Relaxed crystal structures

Ni6IrCu (I41/amd), relaxed in r2SCAN:
{"group": "I4_1/amd", "origin": 1, "cell": {"a": 5.024, "c": 14.185}, "sites": [["Ir", "4a", 0, 0, 0], ["Cu", "4b", 0, 0, 0.5], ["Ni", "8e", 0, 0, 0.25], ["Ni", "16f", 0.2519, 0.25, 0.125]]}
